Relaxed surfaces of MoGaSi (Fdd2)

Miller indices refer to the conventional cell with roughly a = 4.7 Å, b = 8.7 Å, c = 8.2 Å. A slab's termination, or an adsorbate's site, needn't be the most stable one. Unless it was free, the lattice is the bulk crystal's, which may come from another functional.

A (110) slab (8 Ga, 8 Mo and 8 Si atoms), relaxed in RPBE:
24
Lattice="5.0048 0 0 0 8.3837 0 0 0 20.9231" pbc="T T F"
Ga 4.909 0.635 7.057
Ga 1.925 2.618 7.082
Si 4.641 3.77 7.304
Si 2.253 5.798 7.3
Mo 4.781 6.352 7.47
Mo 2.428 8.358 7.55
Mo 3.593 2.106 9.154
Mo 1.169 4.168 9.338
Si 1.091 1.352 9.378
Ga 3.641 4.99 9.455
Ga 1.262 7.001 9.541
Si 3.786 7.677 9.484
Ga 4.907 2.809 11.382
Si 2.383 3.485 11.439
Ga 2.527 0.798 11.468
Si 0.073 5.544 11.545
Mo 4.999 8.36 11.585
Mo 2.576 6.298 11.769
Mo 3.74 4.166 13.373
Mo 1.388 2.16 13.453
Si 3.916 1.606 13.623
Si 1.527 7.962 13.62
Ga 4.244 6.809 13.841
Ga 1.26 4.827 13.866

A (110) slab with CO added as an adsorbate (1 C, 8 Ga, 8 Mo, 1 O and 8 Si atoms), relaxed in RPBE with the first 12 atoms held:
26
Lattice="5.0048 0 0 0 8.3837 0 0 0 20.9231" pbc="T T F"
Ga 4.909 0.635 5.807
Ga 1.925 2.618 5.832
Si 4.641 3.77 6.054
Si 2.253 5.798 6.05
Mo 4.781 6.352 6.22
Mo 2.428 8.358 6.3
Mo 3.593 2.106 7.904
Si 1.091 1.352 8.128
Mo 1.169 4.168 8.088
Ga 3.641 4.99 8.205
Si 3.786 7.677 8.234
Ga 1.262 7.001 8.291
Ga 2.54 0.804 10.234
Ga 4.898 2.812 10.163
Si 2.374 3.496 10.22
Si 0.063 5.567 10.301
Mo 0.014 8.371 10.302
Mo 2.569 6.327 10.478
Mo 1.372 2.108 12.223
Mo 3.753 4.18 12.249
Si 3.906 1.566 12.409
Si 1.481 7.93 12.377
Ga 1.275 4.855 12.58
Ga 4.165 6.871 12.579
C 3.696 4.039 14.272
O 3.663 3.96 15.434

A (110) slab with CO added as an adsorbate (1 C, 8 Ga, 8 Mo, 1 O and 8 Si atoms), relaxed in RPBE with the first 12 atoms held:
26
Lattice="5.0048 0 0 0 8.3837 0 0 0 20.9231" pbc="T T F"
Ga 4.909 0.635 5.807
Ga 1.925 2.618 5.832
Si 4.641 3.77 6.054
Si 2.253 5.798 6.05
Mo 4.781 6.352 6.22
Mo 2.428 8.358 6.3
Mo 3.593 2.106 7.904
Si 1.091 1.352 8.128
Mo 1.169 4.168 8.088
Ga 3.641 4.99 8.205
Si 3.786 7.677 8.234
Ga 1.262 7.001 8.291
Ga 4.931 2.813 10.15
Ga 2.512 0.76 10.242
Si 2.409 3.458 10.159
Si 0.074 5.544 10.275
Mo 4.995 8.364 10.318
Mo 2.589 6.265 10.525
Mo 3.71 4.217 12.082
Si 3.893 1.61 12.316
Mo 1.365 2.109 12.333
Si 1.486 7.908 12.388
Ga 1.22 4.804 12.57
Ga 4.238 6.819 12.597
C 1.336 2.177 14.36
O 1.319 2.193 15.523

A (113) slab (8 Ga, 8 Mo and 8 Si atoms), relaxed in RPBE with the first 12 atoms held:
24
Lattice="5.0048 0 0 -1.513 7.603 0 0 0 22.2144" pbc="T T F"
Mo 0 4.631 9.635
Si 1.164 7.156 9.621
Ga 3.841 2.126 9.679
Si 1.338 2.473 10.204
Mo -1.338 7.551 10.218
Ga 2.502 5.045 10.261
Mo 2.677 1.103 11.967
Si 3.841 3.628 11.953
Ga 0 6.201 12.01
Mo 1.338 4.023 12.549
Si 2.502 6.548 12.536
Ga 0.175 1.517 12.593
Ga 1.148 5.719 7.247
Si -0.06 3.058 7.386
Mo 3.954 0.502 7.597
Ga 1.462 0.949 7.628
Si 3.611 5.9 7.9
Mo 2.461 3.492 7.983
Mo 3.812 5.199 14.183
Si -0.053 7.585 14.416
Ga 2.505 2.642 14.518
Mo 3.973 0.454 14.663
Si -0.029 3.01 14.745
Ga 1.348 5.486 15.053

A (113) slab (8 Ga, 8 Mo and 8 Si atoms), relaxed in RPBE with the first 12 atoms held:
24
Lattice="5.0048 0 0 -1.513 7.603 0 0 0 22.2144" pbc="T T F"
Ga 1.348 5.486 5.911
Si -0.029 3.01 6.22
Mo 3.973 0.454 6.301
Ga 2.505 2.642 6.446
Si -0.053 7.585 6.549
Mo 3.812 5.199 6.782
Ga 0.175 1.517 8.371
Mo 1.338 4.023 8.415
Si 2.502 6.548 8.429
Mo 2.677 1.103 8.998
Si 3.841 3.628 9.011
Ga 0 6.201 8.954
Ga 2.521 5.044 10.739
Si 1.354 2.461 10.82
Mo -1.379 7.556 10.919
Ga 3.84 2.192 11.213
Mo 0.037 4.628 11.304
Si 1.102 7.129 11.302
Mo 2.512 3.481 13.011
Si 3.67 5.818 13.153
Mo 4.05 0.477 13.254
Ga 1.556 0.951 13.366
Si -0.013 3.064 13.568
Ga 1.18 5.712 13.704

A (113) slab with CO added as an adsorbate (1 C, 8 Ga, 8 Mo, 1 O and 8 Si atoms), relaxed in RPBE with the first 12 atoms held:
26
Lattice="5.0048 0 0 -1.513 7.603 0 0 0 22.2144" pbc="T T F"
Ga 1.348 5.486 5.911
Si -0.029 3.01 6.22
Mo 3.973 0.454 6.301
Ga 2.505 2.642 6.446
Si -0.053 7.585 6.549
Mo 3.812 5.199 6.782
Ga 0.175 1.517 8.371
Mo 1.338 4.023 8.415
Si 2.502 6.548 8.429
Mo 2.677 1.103 8.998
Si 3.841 3.628 9.011
Ga 0 6.201 8.954
Ga 2.5 5.07 10.722
Si 1.371 2.455 10.837
Mo -1.345 7.547 10.8
Ga 3.874 2.159 11.241
Mo 0.016 4.647 11.287
Si 1.122 7.188 11.361
Mo 2.51 3.516 12.993
Si 3.647 5.907 13.078
Mo 3.981 0.545 13.445
Ga 1.487 0.989 13.464
Si -0.014 3.108 13.563
Ga 1.175 5.709 13.714
C 4.271 0.243 15.433
O 4.452 0.071 16.57

A (113) slab with CO added as an adsorbate (1 C, 8 Ga, 8 Mo, 1 O and 8 Si atoms), relaxed in RPBE with the first 12 atoms held:
26
Lattice="5.0048 0 0 -1.513 7.603 0 0 0 22.2144" pbc="T T F"
Ga 1.148 5.719 5.997
Si -0.06 3.058 6.136
Mo 3.954 0.502 6.347
Ga 1.462 0.949 6.378
Si 3.611 5.9 6.65
Mo 2.461 3.492 6.733
Ga 3.841 2.126 8.429
Mo 0 4.631 8.385
Si 1.164 7.156 8.371
Si 1.338 2.473 8.954
Ga 2.502 5.045 9.011
Mo -1.338 7.551 8.968
Mo 2.694 1.096 10.699
Si 3.829 3.566 10.764
Ga -0.031 6.201 10.816
Si 2.44 6.507 11.247
Mo 1.327 3.981 11.29
Ga 0.218 1.415 11.386
Mo 3.782 5.172 12.941
Ga 2.512 2.608 13.294
Si -0.071 7.553 13.284
Mo 3.963 0.387 13.531
Si -0.024 3.017 13.484
Ga 1.312 5.432 13.802
C 4.075 0.661 15.538
O 4.139 0.795 16.691

A (113) slab (8 Ga, 8 Mo and 8 Si atoms), relaxed in RPBE with the first 12 atoms held:
24
Lattice="5.0048 0 0 -1.513 7.603 0 0 0 22.2144" pbc="T T F"
Ga 1.148 5.719 5.997
Si -0.06 3.058 6.136
Mo 3.954 0.502 6.347
Ga 1.462 0.949 6.378
Si 3.611 5.9 6.65
Mo 2.461 3.492 6.733
Ga 3.841 2.126 8.429
Mo 0 4.631 8.385
Si 1.164 7.156 8.371
Si 1.338 2.473 8.954
Ga 2.502 5.045 9.011
Mo -1.338 7.551 8.968
Si 3.828 3.608 10.797
Ga -0.005 6.207 10.801
Mo 2.782 1.09 10.872
Si 2.491 6.468 11.23
Ga 0.3 1.498 11.3
Mo 1.328 4.011 11.277
Mo 3.786 5.212 12.962
Si -0.136 7.576 13.211
Mo 3.885 0.52 13.284
Ga 2.464 2.736 13.383
Si -0.052 3.016 13.459
Ga 1.328 5.49 13.815
